Relaxed structures: Fm-3m K2Te(111) on P3221 SiO2(01-11)

5 cells of K2Te(111) on 4 of SiO2(01-11), with [1-21] along [2-1-10]; the film is strained by −2.1% and −4.8% in the plane and +3.0% along its normal. The learned potential PET-MAD placed the film on the substrate, for up to three pairs of terminations. DFT then relaxed up to 6 Å on each side of the interface, with the rest of the substrate held and the rest of the film rigid, and the same atoms of each slab alone.

The interface (40 K, 144 O, 72 Si and 20 Te atoms), relaxed in r2SCAN+rVV10:
276
Lattice="9.748 0 0 4.874 13.6808 0 0 0 51.2" pbc="T T F"
O 3.545 5.478 6.553
O 8.419 5.478 6.553
O 5.982 12.318 6.553
O 10.856 12.318 6.553
O 1.808 3.472 7.352
O 6.682 3.472 7.352
O 4.245 10.313 7.352
O 9.119 10.313 7.352
Si 2.731 4.816 7.667
Si 7.605 4.816 7.667
Si 5.168 11.656 7.667
Si 10.042 11.656 7.667
O 4.761 1.616 7.817
O 9.635 1.616 7.817
O 7.198 8.456 7.817
O 12.072 8.456 7.817
Si 1.31 2.265 8.237
Si 6.184 2.265 8.237
Si 3.747 9.106 8.237
Si 8.621 9.106 8.237
O 2.303 0.99 8.366
O 7.177 0.99 8.366
O 4.74 7.83 8.366
O 9.614 7.83 8.366
Si 3.807 0.562 8.522
Si 8.681 0.562 8.522
O 6.52 5.864 8.456
O 11.394 5.864 8.456
Si 6.244 7.403 8.522
Si 11.118 7.403 8.522
O 8.957 12.705 8.456
O 13.831 12.705 8.456
O 3.58 4.306 9.025
O 8.454 4.306 9.025
O 6.017 11.146 9.025
O 10.891 11.146 9.025
O 1.1 2.708 9.798
O 5.974 2.708 9.798
O 3.537 9.549 9.798
O 8.411 9.549 9.798
O 4.152 0.84 10.468
O 9.026 0.84 10.468
O 6.589 7.68 10.468
O 11.463 7.68 10.468
Si 3.594 4.703 10.556
Si 8.468 4.703 10.556
Si 6.031 11.543 10.556
Si 10.905 11.543 10.556
O 4.586 5.973 10.84
O 9.46 5.973 10.84
O 7.023 12.813 10.84
O 11.897 12.813 10.84
Si 5.047 2.236 10.99
Si 9.921 2.236 10.99
Si 7.484 9.077 10.99
Si 12.358 9.077 10.99
O 2.179 5.136 11.191
O 7.053 5.136 11.191
O 4.616 11.976 11.191
O 9.49 11.976 11.191
O 4.017 3.386 11.419
O 8.891 3.386 11.419
Si 6.034 6.329 11.41
Si 10.908 6.329 11.41
O 6.454 10.226 11.419
O 11.328 10.226 11.419
Si 8.471 13.17 11.41
Si 13.345 13.17 11.41
O 1.107 1.922 12.245
O 5.981 1.922 12.245
O 3.544 8.762 12.245
O 8.418 8.762 12.245
O 5.981 6.646 12.986
O 10.855 6.646 12.986
O 8.418 13.487 12.986
O 13.292 13.487 12.986
Si 1.132 2.183 13.841
Si 6.006 2.183 13.841
Si 3.569 9.024 13.841
Si 8.443 9.024 13.841
O 4.112 5.115 13.989
O 8.986 5.115 13.989
O 6.549 11.955 13.989
O 11.423 11.955 13.989
O 2.092 3.444 14.162
O 6.966 3.444 14.162
O 4.529 10.285 14.162
O 9.403 10.285 14.162
Si 5.047 6.402 14.277
Si 9.921 6.402 14.277
Si 7.484 13.242 14.277
Si 12.358 13.242 14.277
O 4.529 2.519 14.392
O 9.403 2.519 14.392
O 6.966 9.36 14.392
O 11.84 9.36 14.392
O 1.675 0.849 14.564
O 6.549 0.849 14.564
O 4.112 7.689 14.564
O 8.986 7.689 14.564
Si 3.569 3.78 14.712
Si 8.443 3.78 14.712
Si 6.006 10.621 14.712
Si 10.88 10.621 14.712
O 5.981 6.158 15.567
O 10.855 6.158 15.567
O 8.418 12.998 15.567
O 13.292 12.998 15.567
O 3.544 4.042 16.308
O 8.418 4.042 16.308
O 5.981 10.882 16.308
O 10.855 10.882 16.308
Si 6.006 6.419 17.163
Si 10.88 6.419 17.163
Si 8.443 13.259 17.163
Si 13.317 13.259 17.163
O 1.675 2.51 17.311
O 6.549 2.51 17.311
O 4.112 9.351 17.311
O 8.986 9.351 17.311
O 4.529 0.84 17.483
O 9.403 0.84 17.483
O 6.966 7.68 17.483
O 11.84 7.68 17.483
Si 2.61 3.797 17.598
Si 7.484 3.797 17.598
Si 5.047 10.638 17.598
Si 9.921 10.638 17.598
O 4.529 6.755 17.713
O 9.403 6.755 17.713
O 6.966 13.595 17.713
O 11.84 13.595 17.713
O 6.549 5.085 17.885
O 11.423 5.085 17.885
O 8.986 11.925 17.885
O 13.86 11.925 17.885
Si 1.132 1.176 18.034
Si 6.006 1.176 18.034
Si 3.569 8.016 18.034
Si 8.443 8.016 18.034
O 3.544 3.553 18.889
O 8.418 3.553 18.889
O 5.981 10.393 18.889
O 10.855 10.393 18.889
O 1.107 1.437 19.629
O 5.981 1.437 19.629
O 3.544 8.277 19.629
O 8.418 8.277 19.629
Si 3.631 3.881 20.47
Si 8.485 3.867 20.467
O 11.405 6.729 20.491
Si 10.872 10.633 20.494
Si 5.988 10.723 20.47
O 8.876 13.643 20.469
O 13.73 13.611 20.515
O 6.589 6.824 20.572
O 9.525 5.04 20.687
O 4.653 5.085 20.672
O 6.997 11.93 20.686
O 11.834 11.885 20.784
Si 5.058 1.09 20.891
Si 9.898 1.09 20.872
Si 12.328 7.995 20.9
O 7.019 4.198 21.001
Si 7.58 8.027 20.959
O 4.532 11.047 21.033
O 9.387 11.024 20.996
O 2.182 4.178 21.066
O 11.407 9.289 21.193
Si 6.073 5.489 21.337
Si 8.443 12.304 21.306
O 4.188 2.512 21.41
O 9.003 2.491 21.389
Si 10.94 5.455 21.362
O 6.553 9.379 21.427
Si 13.265 12.29 21.388
O 5.966 0.597 22.093
O 1.103 0.678 22.066
O 8.633 7.831 22.125
O 3.453 7.572 22.165
O 6.095 5.849 22.871
O 10.875 5.758 22.92
O 8.43 12.682 22.852
O 13.291 12.675 22.921
Si 3.83 2.788 23.328
Si 8.623 2.795 23.31
O 8.808 4.347 23.278
Si 6.191 9.642 23.311
O 4.13 4.318 23.387
O 6.429 11.197 23.398
O 7.139 2.325 23.482
O 2.305 2.416 23.497
Si 1.299 1.15 23.61
O 4.703 9.225 23.599
Si 6.167 1.042 23.659
Si 3.672 7.949 23.746
Si 8.724 8.12 23.753
O 9.625 1.801 24.041
O 7.203 8.657 24.029
O 4.724 1.686 24.051
O 9.749 9.281 24.075
O 11.671 11.003 24.055
Si 9.857 5.333 24.178
Si 5.214 5.366 24.203
Si 7.513 12.236 24.178
Si 12.636 12.276 24.432
O 4.312 6.7 24.5
O 9.013 6.723 24.467
O 12.097 8.437 24.457
O 6.669 13.627 24.488
O 11.533 13.558 24.593
Si 11.129 9.707 24.898
O 5.978 4.661 25.32
O 10.393 4.602 25.414
O 8.209 11.618 25.392
O 13.683 12.154 25.557
K 6.065 10.63 26.87
K 9.5 13.282 27.046
K 9.582 6.675 27.245
Te 11.025 9.937 27.299
K 10.1 2.589 27.372
K 5.127 4.885 27.717
K 13.231 12.815 28.146
Te 6.746 2.024 28.694
Te 6.715 7.738 28.863
Te 6.707 13.256 28.926
Te 1.931 4.966 29.142
K 3.504 7.78 29.946
K 8.242 10.454 30.092
K 3.575 2.168 30.194
K 8.321 4.814 30.221
K 6.671 2.197 32.449
K 1.797 4.933 32.449
K 6.671 7.67 32.449
K 11.545 10.406 32.449
K 6.671 13.142 32.449
Te 3.442 2.194 33.708
Te 8.316 4.93 33.708
Te 3.442 7.666 33.708
Te 8.316 10.402 33.708
Te 13.19 13.139 33.708
K 9.965 2.194 34.967
K 5.091 4.931 34.967
K 9.965 7.667 34.967
K 5.091 10.403 34.967
K 9.965 13.139 34.967
K 3.422 2.197 37.285
K 8.296 4.933 37.285
K 3.422 7.67 37.285
K 8.296 10.406 37.285
K 13.17 13.142 37.285
Te 9.941 2.194 38.544
Te 5.067 4.93 38.544
Te 9.941 7.666 38.544
Te 5.067 10.402 38.544
Te 9.941 13.139 38.544
K 6.716 2.194 39.803
K 1.842 4.931 39.803
K 6.716 7.667 39.803
K 11.59 10.403 39.803
K 6.716 13.139 39.803
K 9.911 2.191 42.094
K 5.037 4.927 42.094
K 9.911 7.663 42.094
K 5.037 10.399 42.094
K 9.911 13.136 42.094
Te 6.686 2.191 43.391
Te 1.812 4.927 43.391
Te 6.686 7.663 43.391
Te 11.56 10.399 43.391
Te 6.686 13.135 43.391
K 3.459 2.19 44.606
K 8.333 4.926 44.606
K 3.459 7.662 44.606
K 8.333 10.398 44.606
K 13.207 13.134 44.606

The strained slab of Fm-3m K2Te(111) alone (40 K and 20 Te atoms), relaxed in r2SCAN+rVV10:
60
Lattice="9.748 0 0 4.874 13.6808 0 0 0 30.24" pbc="T T F"
K 9.909 2.207 6.644
K 5.038 4.939 6.643
K 9.913 7.676 6.641
K 5.038 10.41 6.647
K 9.91 13.15 6.64
Te 6.68 2.204 7.864
Te 1.813 4.941 7.868
Te 6.689 7.671 7.866
Te 11.557 10.413 7.866
Te 6.679 13.153 7.864
K 3.452 2.198 9.164
K 8.335 4.933 9.163
K 3.46 7.677 9.161
K 8.321 10.413 9.159
K 13.194 13.144 9.163
K 6.658 2.195 11.443
K 1.784 4.931 11.443
K 6.658 7.667 11.443
K 11.532 10.403 11.443
K 6.658 13.139 11.443
Te 3.429 2.192 12.702
Te 8.303 4.928 12.702
Te 3.429 7.664 12.702
Te 8.303 10.4 12.702
Te 13.177 13.136 12.702
K 9.952 2.192 13.961
K 5.078 4.928 13.961
K 9.952 7.664 13.961
K 5.078 10.4 13.961
K 9.952 13.137 13.961
K 3.409 2.195 16.279
K 8.283 4.931 16.279
K 3.409 7.667 16.279
K 8.283 10.403 16.279
K 13.157 13.139 16.279
Te 9.928 2.192 17.538
Te 5.054 4.928 17.538
Te 9.928 7.664 17.538
Te 5.054 10.4 17.538
Te 9.928 13.136 17.538
K 6.703 2.192 18.797
K 1.829 4.928 18.797
K 6.703 7.664 18.797
K 11.577 10.4 18.797
K 6.703 13.137 18.797
K 9.898 2.189 21.088
K 5.024 4.925 21.088
K 9.898 7.661 21.088
K 5.024 10.397 21.088
K 9.898 13.133 21.088
Te 6.673 2.188 22.385
Te 1.799 4.924 22.385
Te 6.673 7.66 22.385
Te 11.547 10.397 22.385
Te 6.673 13.133 22.385
K 3.446 2.187 23.6
K 8.32 4.923 23.6
K 3.446 7.66 23.6
K 8.32 10.396 23.6
K 13.194 13.132 23.6
